Relaxed structures: Pd3Ga7 with Cu on 1 of 6 Pd sites

The cell and atoms relaxed within their starting symmetry. The learned potential PET-MAD chose the sites of any additives.

The crystal (CuGa14Pd5), relaxed in r2SCAN:
{"group": "I4mm", "cell": {"a": 8.746, "c": 8.715}, "sites": [["Cu", "2a", 0, 0, 0.6546], ["Ga", "4b", 0, 0.5, 0.2489], ["Ga", "8c", 0.1623, 0.1623, 0.8307], ["Ga", "8c", 0.1635, 0.1635, 0.1653], ["Ga", "8d", 0, 0.2501, 0.5045], ["Pd", "2a", 0, 0, 0.3521], ["Pd", "8d", 0, 0.3424, 0.9984]]}
